Relaxed structures: amorphous Sb41Ge29Te30

A learned potential made each cell by melting and quenching, and DFT then relaxed it at 0 K.

A cell of the glass, with its volume free (Ge28Sb40Te29), relaxed in r2SCAN+rVV10:
97
Lattice="14.3379 0 0 0 14.3379 0 0 0 14.3379" pbc="T T T"
Te 1.069 2.768 0.127
Ge 2.081 11.499 0.123
Sb 10.13 3.108 0.474
Sb 9.829 10.649 0.599
Ge 4.607 8.558 0.73
Ge 13.351 1.138 0.82
Ge 6.679 0.768 1.129
Sb 14.044 11.767 1.198
Ge 12.17 5.879 1.422
Te 13.02 8.373 1.564
Sb 4.059 0.352 1.716
Sb 3.811 4.623 1.746
Te 9.474 6.24 1.736
Sb 1.471 6.43 1.785
Sb 7.575 3.174 1.872
Ge 3.409 10.477 1.893
Sb 7.056 11.101 2.005
Sb 10.671 13.55 1.965
Te 5.557 6.818 2.423
Ge 8.057 13.532 2.473
Te 0.529 14.05 2.598
Ge 4.76 12.294 2.801
Sb 10.533 9.098 2.99
Te 1.39 9.867 3.468
Sb 11.688 1.476 3.598
Te 12.682 4.73 3.747
Sb 9.105 2.529 4.256
Ge 9.87 5.247 4.329
Te 7.666 9.537 4.377
Te 1.335 2.47 4.458
Te 11.766 11.24 4.452
Sb 3.622 4.075 4.648
Sb 7.864 13.859 5.118
Sb 6.113 1.841 5.372
Sb 13.436 7.128 5.361
Sb 5.485 12.088 5.388
Sb 2.141 6.386 5.549
Sb 4.226 8.324 5.514
Te 7.044 5.582 5.713
Sb 2.556 10.609 6.022
Te 10.55 7.248 6.06
Te 14.269 13.329 6.072
Sb 9.574 11.339 6.193
Ge 12.188 0.873 6.352
Te 4.271 0.017 6.712
Ge 1.677 1.27 6.798
Te 0.092 9.555 7.13
Ge 7.309 3.471 7.306
Te 13.741 4.988 7.257
Sb 10.087 3.187 7.423
Ge 10.722 13.468 7.44
Ge 7.275 7.636 7.513
Ge 4.818 7.492 8.073
Sb 10.981 9.698 8.212
Te 3.223 3.124 8.29
Sb 2.489 6.038 8.46
Sb 11.216 5.595 8.621
Sb 13.843 1.711 8.71
Ge 14.086 13.358 8.745
Te 8.458 14.216 8.654
Te 6.667 11.353 8.75
Sb 4.163 9.903 8.99
Ge 11.919 12.11 9.142
Ge 1.381 8.574 9.229
Ge 6.365 4.163 9.615
Te 8.222 6.203 9.613
Ge 9.602 1.95 9.702
Te 2.049 12.851 9.976
Sb 8.782 9.903 10.179
Sb 5.524 0.136 10.514
Te 13.547 7.567 10.458
Sb 1.637 2.641 10.776
Sb 11.891 1.418 10.952
Sb 0.101 10.24 10.982
Ge 7.961 3.014 11.22
Te 12.204 4.216 11.236
Sb 5.452 6.319 11.215
Sb 10.334 12.112 11.3
Ge 4.116 10.186 11.626
Te 4.326 2.234 11.996
Te 2.662 5.914 12.03
Ge 1.554 0.174 12.087
Ge 4.775 12.524 12.181
Te 10.7 7.857 12.288
Sb 9.372 4.778 12.576
Sb 7.415 0.799 12.807
Ge 1.968 9.733 12.795
Sb 6.215 9.029 12.926
Sb 11.943 10.31 12.956
Te 13.582 13.464 13.11
Te 7.08 11.819 13.205
Te 6.543 5.19 13.525
Sb 10.186 0.503 13.621
Ge 3.199 13.555 13.756
Sb 14.209 5.259 13.928
Ge 2.559 7.673 14.003
Ge 8.803 8.234 14.101

A cell of the glass, with its volume free (Ge30Sb42Te31), relaxed in r2SCAN+rVV10:
103
Lattice="14.7413 0 0 0 14.7413 0 0 0 14.7413" pbc="T T T"
Sb 11.819 5.048 0.01
Ge 4.989 10.91 0.096
Sb 13.824 2.621 0.578
Ge 9.868 3.278 0.596
Te 0.481 0.09 0.861
Sb 3.354 1.479 1.02
Ge 0.687 4.778 1.338
Sb 2.998 8.276 1.52
Sb 0.145 8.853 1.493
Ge 9.917 12.039 1.748
Te 3.291 4.268 1.812
Te 6.242 2.02 1.85
Ge 10.05 8.141 1.911
Sb 7.305 14.122 1.934
Sb 7.458 8.861 2.182
Te 11.735 10.218 2.328
Sb 8.459 4.526 2.597
Ge 12.196 5.293 2.646
Sb 3.852 10.837 2.625
Sb 10.134 14.582 2.601
Sb 0.838 11.454 2.769
Sb 12.597 2.658 3.22
Sb 13.823 13.914 3.174
Sb 14.6 6.268 3.368
Ge 8.295 11.102 3.38
Te 3.308 0.25 3.583
Ge 10.144 6.387 3.688
Sb 6.408 12.768 4.296
Ge 4.875 2.673 4.351
Te 9.39 2.606 4.543
Te 5.966 5.441 4.543
Sb 0.287 3.205 4.702
Ge 7.908 7.353 4.942
Sb 4.759 9.61 5.14
Sb 0.837 0.288 5.207
Ge 11.78 9.228 5.157
Sb 2.976 7.31 5.267
Ge 0.71 10.838 5.359
Ge 7.063 1.947 5.583
Te 9.318 10.318 5.663
Sb 0.324 8.282 5.941
Sb 11.208 5.211 6.233
Te 12.982 11.592 6.183
Ge 7.527 14.301 6.196
Ge 3.003 11.238 6.385
Te 3.049 3.242 6.751
Te 3.756 13.745 6.806
Te 9.968 13.855 6.977
Sb 14.089 4.436 7.198
Sb 5.234 4.949 7.493
Te 7.72 7.024 7.746
Te 11.669 7.705 7.668
Sb 10.623 1.732 7.875
Te 13.392 0.364 7.958
Sb 3.69 7.323 8.041
Ge 6.067 13.558 8.049
Te 7.696 2.796 8.057
Ge 9.373 4.946 8.251
Ge 0.434 9.22 8.479
Te 6.495 10.984 8.487
Ge 9.39 9.031 8.586
Sb 0.827 13.077 8.628
Ge 13.652 11.177 8.778
Ge 1.581 5.745 8.922
Te 2.711 10.503 8.899
Ge 14.617 2.445 9.01
Sb 2.502 1.794 9.41
Sb 5.953 0.204 10.328
Sb 11.443 11.742 10.317
Sb 6.451 5.343 10.384
Te 12.423 5.275 10.391
Te 0.665 7.749 10.648
Te 10.256 1.902 10.698
Ge 2.577 4.182 10.664
Sb 8.652 13.759 10.722
Ge 9.71 4.799 10.888
Ge 12.594 7.972 10.879
Te 9.502 7.954 11.146
Sb 7.153 11.234 11.198
Sb 13.408 2.767 11.43
Te 5.152 7.644 11.426
Sb 4.615 12.636 11.469
Sb 0.963 12.857 11.476
Sb 12.992 13.89 11.607
Te 4.809 3.667 12.138
Te 1.89 0.674 12.205
Sb 1.065 3.635 12.792
Ge 7.426 8.041 12.875
Ge 11.226 10.86 12.915
Te 8.125 3.659 13.392
Te 12.48 8.579 13.555
Sb 3.114 9.42 13.571
Sb 8.415 14.211 13.558
Te 0.681 6.284 13.89
Sb 4.378 5.852 13.959
Te 0.777 10.888 14.041
Te 4.828 13.441 14.145
Ge 9.127 11.659 14.16
Te 12.643 12.703 14.185
Ge 10.262 7.216 14.343
Ge 7.269 10.022 14.46
Sb 10.813 0.788 14.677
Sb 7.291 6.001 14.689

A cell of the glass, with its volume free (Ge28Sb40Te29), relaxed in r2SCAN+rVV10:
97
Lattice="14.4406 0 0 0 14.4406 0 0 0 14.4406" pbc="T T T"
Te 13.441 9.912 0.107
Sb 6.05 6.194 0.258
Sb 2.69 12.982 0.34
Sb 10.944 2.079 0.383
Te 8.561 3.806 0.532
Ge 1.774 6.968 0.547
Sb 14.114 1.462 0.659
Sb 10.202 7.662 0.778
Ge 6.544 12.397 1.018
Te 9.228 11.787 1.207
Ge 2.366 1.071 1.379
Sb 13.001 12.36 1.464
Sb 4.754 10.379 1.637
Sb 3.638 5.401 1.73
Sb 12.518 4.978 1.818
Ge 7.79 7.316 1.942
Ge 7.801 1.582 2.172
Sb 1.391 8.924 2.309
Te 10.465 1.265 3.04
Sb 11.413 9.163 2.972
Ge 6.517 9.038 3.128
Sb 13.623 7.228 3.33
Te 0.559 13.204 3.341
Sb 4.421 0.643 3.41
Sb 13.381 2.759 3.57
Ge 3.174 7.272 3.614
Te 6.882 13.386 3.559
Te 6.018 2.951 3.701
Te 1.663 3.564 3.779
Sb 8.666 5.753 3.905
Sb 8.291 10.511 4.495
Ge 1.338 5.972 4.667
Ge 5.284 7.664 4.792
Te 3.496 11.167 4.767
Sb 9.863 8.092 5.138
Sb 11.294 4.176 5.181
Ge 6.511 5.595 5.633
Te 14.416 9.93 5.65
Te 11.079 12.515 5.915
Te 3.449 0.854 6.059
Ge 14.415 12.911 6.082
Sb 12.442 6.547 6.276
Ge 4.769 9.506 6.314
Ge 2.524 12.85 6.594
Te 14.316 1.304 6.73
Te 6.619 13.173 6.773
Te 8.974 1.268 6.918
Sb 0.567 5.489 7.135
Sb 7.112 10.44 7.155
Sb 11.856 10.182 7.313
Sb 6.158 3.023 7.513
Ge 10.868 3.011 7.484
Te 3.816 4.691 7.74
Sb 0.977 8.322 7.726
Te 7.38 7.001 7.782
Ge 10.535 13.894 8.099
Ge 12.311 1.237 8.304
Ge 3.541 8.655 8.252
Te 11.304 6.845 8.882
Te 13.593 11.803 8.963
Ge 3.439 12.571 8.955
Sb 2.476 1.976 9.114
Ge 7.637 4.676 9.093
Ge 10.119 4.556 9.213
Ge 4.864 6.725 9.228
Sb 5.881 13.607 9.547
Te 9.657 10.262 9.652
Ge 3.496 10.336 10.027
Ge 9.265 12.878 10.071
Sb 5.235 1.907 10.163
Sb 13.972 9.267 10.182
Sb 0.086 5.811 10.354
Te 1.615 13.895 10.39
Te 12.852 1.785 10.866
Ge 0.664 3.197 10.906
Sb 5.932 9.82 11.02
Te 8.902 1.731 11.249
Te 2.81 5.994 11.375
Sb 6.533 5.382 11.472
Sb 10.737 4.011 11.763
Sb 1.592 10.326 11.927
Te 11.431 13.054 11.867
Te 8.986 6.597 12.02
Sb 11.32 10.198 12.123
Sb 6.4 12.378 12.258
Sb 3.997 14.199 12.523
Te 12.88 6.491 12.576
Ge 7.048 2.935 12.846
Ge 2.603 8.064 12.972
Ge 0.742 3.235 13.41
Sb 9.344 14.271 13.524
Sb 5.12 8.739 13.642
Sb 8.918 9.744 13.712
Sb 0.063 13.449 13.676
Te 3.252 2.768 13.835
Te 6.172 0.778 14.32
Ge 14.419 5.363 14.423

A cell of the glass, with its volume free (Ge30Sb42Te31), relaxed in r2SCAN+rVV10:
103
Lattice="14.7823 0 0 0 14.7823 0 0 0 14.7823" pbc="T T T"
Ge 6.168 0.264 0.08
Te 3.014 9.552 0.173
Te 13.658 13.844 0.405
Sb 11.948 8.49 0.533
Ge 8.723 2.913 0.61
Sb 14.284 6.78 0.725
Te 7.211 9.405 0.779
Sb 1.247 12.391 0.801
Ge 7.532 5.199 0.991
Sb 4.186 1.834 1.125
Sb 0.073 1.612 1.228
Te 10.962 4.001 1.491
Sb 8.387 0.194 1.551
Sb 4.836 5.778 1.643
Ge 5.784 11.383 1.862
Te 1.609 4.031 2.423
Te 10.235 11.028 2.37
Te 2.963 14.369 2.45
Sb 8.985 6.37 3.048
Sb 11.521 13.989 3.044
Sb 3.713 10.11 3.062
Sb 6.072 2.584 3.218
Ge 7.264 8.336 3.213
Ge 13.38 1.256 3.465
Sb 7.882 12.359 3.541
Te 14.746 10.681 3.611
Sb 4.818 7.554 3.884
Te 0.969 6.854 4.132
Sb 6.078 0.058 4.639
Sb 11.742 7.567 4.643
Te 13.287 3.582 4.666
Ge 10.369 9.849 4.74
Ge 13.165 12.514 4.658
Sb 9.535 2.822 4.769
Sb 2.077 2.891 4.921
Ge 7.893 9.952 4.976
Te 4.69 4.06 5.187
Te 14.579 14.656 5.417
Sb 9.888 13.701 5.488
Sb 8.149 5.22 5.568
Ge 0.636 9.029 5.611
Te 4.913 11.438 5.639
Sb 2.637 13.244 5.638
Ge 8.182 0.944 6.005
Ge 1.041 5.119 6.154
Ge 11.538 2.888 6.538
Sb 11.639 11.353 6.575
Ge 10.301 6.502 6.664
Sb 4.299 0.513 6.864
Sb 6.761 8.304 6.922
Te 13.144 8.807 6.972
Te 3.196 6.348 7.278
Sb 11.957 0.322 7.412
Te 1.068 12.057 7.765
Sb 2.08 9.323 7.91
Sb 9.372 8.718 8.012
Ge 11.496 4.819 8.187
Te 14.149 5.415 8.189
Sb 4.902 10.176 8.179
Te 7.761 12.198 8.324
Ge 7.784 1.254 8.408
Te 1.409 2.118 8.737
Sb 7.183 3.843 8.743
Sb 5.897 14.212 9.086
Ge 13.759 1.235 9.266
Sb 10.105 0.781 9.636
Ge 3.701 5.43 9.658
Sb 4.705 3 9.932
Ge 9.432 7.139 10.177
Ge 9.482 13.031 10.194
Sb 2.336 14.548 10.173
Te 5.599 7.132 10.297
Te 11.473 11.421 10.389
Sb 12.572 3.193 10.743
Te 12.068 7.472 10.767
Sb 0.283 11.326 10.895
Sb 9.035 4.375 10.978
Te 0.907 7.983 11.126
Ge 1.753 5.527 11.178
Te 14.441 14.133 11.177
Te 3.066 11.6 11.402
Sb 0.358 3.447 12.058
Ge 8.256 13.359 12.34
Sb 7.025 0.944 12.4
Ge 11.544 5.41 12.394
Te 8.749 8.566 12.357
Ge 11.347 9.513 12.53
Sb 6.905 5.734 12.552
Te 6.397 11.554 12.566
Te 2.878 0.754 12.843
Sb 11.611 1.352 12.81
Sb 5.08 3.494 12.781
Ge 9.149 2.484 12.966
Te 2.936 5.323 13.542
Te 14.309 10.712 13.638
Ge 2.972 13.041 13.638
Ge 13.624 4.945 13.682
Ge 0.85 8.379 13.754
Sb 5.089 7.658 14.29
Sb 10.071 6.598 14.352
Te 9.822 13.383 14.449
Ge 5.249 12.755 14.607
Ge 12.796 2.877 14.758

A cell of the glass, with its volume free (Ge28Sb40Te29), relaxed in r2SCAN+rVV10:
97
Lattice="14.4097 0 0 0 14.4097 0 0 0 14.4097" pbc="T T T"
Te 13.807 11.113 0.261
Sb 12.814 4.969 0.436
Sb 5.078 7.354 0.405
Ge 3.102 10.574 0.434
Ge 11.181 8.152 0.579
Sb 5.756 10.19 0.623
Te 6.946 13.83 1.02
Sb 9.403 10.154 1.126
Sb 0.77 0.825 1.366
Te 1.021 7.547 1.572
Ge 7.354 6.824 1.732
Sb 2.195 3.404 1.862
Ge 9.076 2.127 2.209
Ge 6.736 2.97 2.187
Te 11.877 13.642 2.402
Sb 4.901 1.061 2.56
Te 10.51 4.321 2.71
Sb 3.5 6.547 2.712
Ge 1.99 10.13 2.712
Sb 14.074 4.081 2.901
Ge 11.72 7.664 3.036
Ge 8.112 8.751 3.027
Te 13.193 10.011 3.316
Sb 5.973 10.318 3.49
Sb 10.568 11.308 3.473
Ge 13.964 6.631 3.573
Te 2.53 12.789 3.577
Te 6.569 5.189 3.729
Sb 7.87 12.855 4.107
Sb 10.034 0.571 4.257
Te 3.319 2.827 4.425
Ge 12.082 2.8 4.393
Sb 3.654 8.858 4.475
Ge 13.919 12.881 4.843
Sb 9.773 7.988 5.01
Sb 6.048 0.455 5.075
Te 0.167 1.088 5.521
Sb 9.21 5.124 5.588
Ge 3.929 13.342 5.731
Te 0.681 7.464 5.812
Ge 13.358 9.458 6.006
Te 12.068 4.627 6.466
Te 11.492 12.992 6.475
Te 8.79 2.092 6.736
Sb 7.863 11.861 6.867
Sb 4.683 6.839 6.991
Te 0.652 11.32 6.985
Sb 7.171 8.37 7.21
Sb 5.013 11.37 7.217
Te 1.929 4.606 7.28
Sb 5.441 2.672 7.419
Sb 2.103 0.023 7.467
Ge 12.776 0.687 7.487
Sb 11.257 8.817 7.816
Ge 11.142 2.599 8.046
Ge 8.048 5.892 7.98
Ge 2.983 2.428 8.34
Sb 8.6 14.171 8.459
Ge 5.767 5.011 8.675
Te 2.949 8.344 8.769
Sb 13.328 7.422 9.335
Sb 11.103 11.338 9.256
Ge 13.782 11.66 9.32
Sb 4.288 13.232 9.289
Ge 9.511 7.309 9.383
Sb 6.245 0.938 9.611
Sb 14.193 14.338 9.669
Te 14.055 3.411 9.842
Sb 1.753 5.876 9.854
Sb 7.897 9.385 9.913
Te 11.378 0.229 10.575
Sb 0.319 9.552 10.708
Te 8.281 3.428 10.827
Sb 3.363 2.252 10.997
Sb 11.305 3.392 10.956
Sb 4.337 4.98 11.029
Ge 4.239 9.418 11.102
Te 11.313 6.497 11.236
Te 6.339 7.916 11.729
Sb 4.97 12.11 11.828
Te 8.501 12.928 11.833
Te 10.853 10.236 11.92
Ge 0.85 2.61 12.051
Sb 12.738 13.166 12.752
Ge 6.496 14.386 12.804
Ge 7.768 2.145 13.012
Te 2.501 8.699 13.049
Ge 13.067 9.064 13.001
Sb 2.28 12.342 12.981
Te 0.972 4.855 13.433
Ge 13.762 1.195 13.508
Ge 11.88 2.78 13.612
Te 3.027 0.398 14.144
Te 6.154 3.828 14.194
Sb 10.161 13.309 14.203
Ge 9.832 1.589 14.342
Te 9.263 6.355 14.389

A cell of the glass, with its volume free (Ge30Sb42Te31), relaxed in r2SCAN+rVV10:
103
Lattice="14.7138 0 0 0 14.7138 0 0 0 14.7138" pbc="T T T"
Sb 1.633 9.676 0.109
Ge 11.826 9.73 0.114
Sb 9.56 4.775 0.343
Sb 8.268 13.918 0.47
Sb 12.843 12.198 0.628
Te 8.483 7.825 1.083
Ge 11.962 5.65 1.267
Sb 5.989 0.917 1.377
Sb 14.143 4.014 1.36
Te 0.381 7.54 1.478
Te 6.664 11.804 1.469
Sb 12.78 1.449 1.655
Te 4.365 8.728 1.941
Te 3.033 2.643 2.106
Sb 2.148 13.569 2.133
Sb 10.415 9.397 2.415
Ge 1.471 10.985 2.474
Sb 3.61 5.367 2.58
Ge 6.66 7.977 2.957
Te 10.216 13.377 2.972
Sb 8.517 4.295 3.084
Ge 11.667 7.162 3.26
Ge 7.508 1.788 3.413
Sb 14.389 14.43 3.358
Te 13.686 10.787 3.473
Ge 5.362 13.258 3.459
Ge 6.207 5.644 3.678
Te 11.468 2.308 4.042
Ge 3.063 9.791 4.008
Te 14.378 4.573 4.216
Ge 8.754 11.71 4.424
Sb 13.857 8.151 4.546
Ge 7.11 9.801 4.562
Ge 9.408 0.592 4.7
Ge 2.089 5.538 4.832
Ge 4.988 11.158 4.875
Sb 9.858 6.129 4.983
Sb 0.945 1.479 5.276
Te 5.706 2.137 5.317
Ge 2.066 7.981 5.439
Te 7.206 13.497 5.554
Te 3.028 14.229 5.625
Ge 6.431 6.365 6.057
Sb 0.859 12.344 6.099
Te 10.508 11.347 6.375
Sb 8.151 8.381 6.544
Sb 11.092 14.112 6.706
Sb 8.07 2.639 6.799
Sb 2.654 3.935 6.952
Sb 11.042 4.387 7.037
Sb 4.351 7.631 7.032
Sb 13.335 9.713 7.049
Ge 4.659 11.363 7.362
Sb 14.316 14.597 7.469
Sb 13.553 5.734 7.602
Ge 7.057 4.839 7.845
Sb 1.105 8.545 7.935
Ge 2.258 11.005 7.923
Sb 3.627 0.976 8.288
Sb 0.125 3.27 8.385
Sb 6.173 9.465 8.537
Sb 5.523 13.579 8.712
Te 11.47 8.565 8.913
Sb 9.318 5.711 8.977
Sb 3.036 5.949 8.992
Sb 7.753 1.281 9.309
Te 8.555 11.549 9.265
Sb 10.053 14.128 9.443
Ge 5.368 4.873 9.691
Te 12.952 12.031 9.697
Sb 1.383 14.671 9.868
Ge 13.077 6.826 10.082
Ge 1.937 12.037 10.128
Te 12.181 1.66 10.509
Te 4.935 2.474 10.686
Te 9.003 3.478 10.683
Te 4.127 8.562 10.859
Te 0.938 4.13 10.957
Sb 4.47 12.253 11.061
Te 0.389 8.249 11.308
Ge 0.03 10.875 11.283
Ge 5.97 6.67 11.413
Te 8.273 7.971 11.387
Ge 7.246 11.865 11.512
Sb 13.471 14.139 11.712
Te 11.467 5.605 11.884
Ge 2.384 1.881 12.024
Te 10.927 10.48 12.443
Te 7.451 14.283 12.359
Ge 12.654 3.221 12.752
Sb 11.058 13.193 13.234
Sb 7.619 9.952 13.347
Te 4.032 14.008 13.276
Sb 4.755 9.443 13.494
Te 2.883 5.589 13.698
Ge 0.112 11.594 13.677
Te 0.269 1.124 13.852
Te 10.357 2.25 14.05
Sb 5.428 6.646 14.048
Te 6.235 2.966 14.143
Ge 3.559 3.059 14.151
Sb 13.038 7.336 14.168
Ge 1.576 13.558 14.224
